Relaxed structures: Pnma LaInO3(100) on Pn-3m Cu2O(110)

1 cell of LaInO3(100) on 2 of Cu2O(110), with [001] along [1-10]; the film is strained by +4.8% and +3.1% in the plane and −3.8% along its normal. The learned potential PET-MAD placed the film on the substrate, for up to three pairs of terminations. DFT then relaxed up to 6 Å on each side of the interface, with the rest of the substrate held and the rest of the film rigid, and the same atoms of each slab alone.

The interface (64 Cu, 14 In, 14 La and 74 O atoms), relaxed in r2SCAN+rVV10:
166
Lattice="0 5.996 0 -8.4796 0 0 0 0 56" pbc="T T F"
Cu -6.662 3.002 6.798
Cu -2.422 3.002 6.798
O -6.235 0.005 7.48
O -1.995 0.005 7.48
O -8.43 3.002 7.451
O -4.191 3.002 7.451
Cu -5.117 1.411 7.609
Cu -0.877 1.411 7.609
Cu -5.115 4.595 7.613
Cu -0.875 4.595 7.613
Cu -7.337 0.005 8.927
Cu -3.097 0.005 8.927
Cu -7.556 2.997 9.114
Cu -3.316 2.997 9.114
O -8.429 0.005 10.427
O -4.189 0.005 10.427
Cu -5.24 1.518 10.47
Cu -1 1.518 10.47
O -6.327 3.004 10.494
O -2.087 3.004 10.494
Cu -5.236 4.486 10.465
Cu -0.996 4.486 10.465
Cu -7.42 0 11.949
Cu -3.18 0 11.949
Cu -7.42 2.998 11.949
Cu -3.18 2.998 11.949
O -6.36 0 13.448
O -2.12 0 13.448
Cu -5.3 1.499 13.448
Cu -1.06 1.499 13.448
O -4.24 2.998 13.448
O 0 2.998 13.448
Cu -5.3 4.497 13.448
Cu -1.06 4.497 13.448
Cu -7.42 0 14.947
Cu -3.18 0 14.947
Cu -7.42 2.998 14.947
Cu -3.18 2.998 14.947
O -4.24 0 16.446
O 0 0 16.446
Cu -5.3 1.499 16.446
Cu -1.06 1.499 16.446
O -6.36 2.998 16.446
O -2.12 2.998 16.446
Cu -5.3 4.497 16.446
Cu -1.06 4.497 16.446
Cu -7.42 0 17.945
Cu -3.18 0 17.945
Cu -7.42 2.998 17.945
Cu -3.18 2.998 17.945
O -6.36 0 19.444
O -2.12 0 19.444
Cu -5.3 1.499 19.444
Cu -1.06 1.499 19.444
O -4.24 2.998 19.444
O 0 2.998 19.444
Cu -5.3 4.497 19.444
Cu -1.06 4.497 19.444
Cu -7.42 0 20.943
Cu -3.18 0 20.943
Cu -7.42 2.998 20.943
Cu -3.18 2.998 20.943
O -4.24 0 22.442
O 0 0 22.442
Cu -5.3 1.499 22.442
Cu -1.06 1.499 22.442
O -6.36 2.998 22.442
O -2.12 2.998 22.442
Cu -5.3 4.497 22.442
Cu -1.06 4.497 22.442
Cu -7.42 0 23.941
Cu -3.18 0 23.941
Cu -7.42 2.998 23.941
Cu -3.18 2.998 23.941
O -6.181 0.008 25.269
O -1.923 0.016 25.265
Cu -5.151 4.461 25.344
Cu -0.905 4.472 25.35
Cu -5.141 1.533 25.359
Cu -0.897 1.54 25.362
O -8.293 3.005 25.585
O -4.045 2.996 25.592
Cu -7.512 0.001 26.538
Cu -3.256 5.987 26.52
Cu -7.554 2.839 27.31
Cu -3.296 2.842 27.328
O -4.68 5.769 27.686
O -0.391 5.795 27.802
Cu -5.586 1.306 28.227
Cu -5.51 4.134 28.172
Cu -1.267 4.187 28.227
Cu -1.338 1.313 28.289
O -6.546 2.73 28.913
O -2.267 2.759 28.943
Cu -3.373 5.537 28.938
Cu -7.468 5.562 28.959
O -6.496 5.298 30.459
O -2.59 5.329 30.539
In -6.628 3.256 31.16
In -2.534 3.255 31.169
O -4.573 2.584 31.346
La -0.39 0.035 31.496
O -0.333 3.664 31.488
La -4.627 0.24 31.607
O -7.16 1.508 32.399
O -1.994 1.53 32.436
O -6.225 4.437 33.017
O -2.902 4.411 33.045
La -0.352 3.082 33.859
O -4.59 0.857 33.967
O -0.346 5.581 34.135
In -6.684 0.218 34.156
In -2.503 0.218 34.158
La -4.582 3.281 34.275
O -7.282 1.936 35.307
O -1.9 1.931 35.318
O -6.182 4.986 35.835
O -2.99 4.978 35.835
La -0.353 0.272 36.749
O -4.598 2.527 36.736
In -6.708 3.194 36.983
In -2.468 3.196 36.983
La -4.584 0.125 37.213
O -0.34 3.863 37.23
O -7.231 1.401 38.129
O -1.949 1.409 38.129
O -6.188 4.408 38.693
O -2.995 4.4 38.693
O -4.58 0.865 39.593
La -0.342 3.12 39.611
In -6.709 0.195 39.84
In -2.468 0.197 39.84
La -4.591 3.27 40.071
O -0.358 5.522 40.087
O -7.234 1.977 40.99
O -1.941 1.988 40.99
O -6.182 4.986 41.55
O -2.99 4.978 41.551
La -0.353 0.272 42.465
O -4.598 2.527 42.452
In -6.708 3.194 42.699
In -2.468 3.196 42.699
La -4.584 0.125 42.929
O -0.34 3.863 42.946
O -7.231 1.401 43.844
O -1.949 1.409 43.845
O -6.188 4.408 44.408
O -2.995 4.4 44.409
La -0.35 3.123 45.298
O -4.591 0.779 45.537
In -6.745 0.159 45.583
In -2.439 0.161 45.586
La -4.59 3.311 45.844
O -0.354 5.523 45.831
O -7.195 2.012 46.561
O -1.996 2.022 46.553
O -2.97 4.889 47.348
O -6.22 4.891 47.352
O -4.593 2.714 48.176
La -0.347 0.229 48.291
La -4.592 0.421 48.442
In -6.835 3.066 48.362
In -2.348 3.067 48.359
O -0.353 3.862 48.584
O -6.859 1.169 49.232
O -2.323 1.167 49.223

The strained slab of Pnma LaInO3(100) alone (14 In, 14 La and 42 O atoms), relaxed in r2SCAN+rVV10:
70
Lattice="0 5.996 0 -8.4796 0 0 0 0 32" pbc="T T F"
O -6.536 5.205 6.634
O -2.612 5.206 6.618
O -4.579 2.516 7.231
La -0.338 5.96 7.419
La -4.567 0.161 7.526
In -6.58 3.3 7.484
In -2.578 3.304 7.481
O -0.342 3.636 7.637
O -7.196 1.477 8.494
O -1.972 1.478 8.49
O -6.269 4.303 9.312
O -2.937 4.333 9.287
O -4.583 0.84 9.988
La -0.333 3.059 10.013
In -6.667 0.202 10.249
In -2.495 0.205 10.249
O -0.346 5.567 10.262
La -4.584 3.235 10.54
O -7.249 1.915 11.457
O -1.92 1.921 11.454
O -6.172 4.988 11.99
O -2.981 4.98 11.991
La -0.343 0.274 12.905
O -4.588 2.529 12.892
In -6.698 3.196 13.139
In -2.458 3.198 13.139
La -4.574 0.127 13.369
O -0.33 3.865 13.386
O -7.221 1.403 14.284
O -1.939 1.411 14.285
O -6.178 4.41 14.848
O -2.985 4.402 14.849
O -4.57 0.867 15.748
La -0.332 3.122 15.767
In -6.699 0.198 15.996
In -2.458 0.199 15.995
La -4.581 3.272 16.226
O -0.348 5.524 16.242
O -7.224 1.979 17.145
O -1.931 1.99 17.145
O -6.172 4.988 17.706
O -2.981 4.98 17.706
La -0.343 0.274 18.62
O -4.588 2.529 18.608
In -6.698 3.196 18.855
In -2.458 3.198 18.855
La -4.574 0.127 19.085
O -0.33 3.865 19.102
O -7.221 1.403 20
O -1.939 1.411 20.001
O -6.178 4.41 20.564
O -2.985 4.402 20.565
La -0.34 3.125 21.454
In -6.735 0.161 21.738
In -2.429 0.163 21.742
O -4.581 0.781 21.693
La -4.58 3.313 22
O -0.344 5.525 21.986
O -7.185 2.014 22.717
O -1.986 2.025 22.709
O -6.21 4.893 23.508
O -2.96 4.892 23.504
O -4.583 2.716 24.331
La -0.337 0.231 24.447
In -6.825 3.068 24.517
In -2.338 3.07 24.515
La -4.582 0.423 24.598
O -0.343 3.864 24.74
O -6.849 1.171 25.388
O -2.313 1.169 25.378
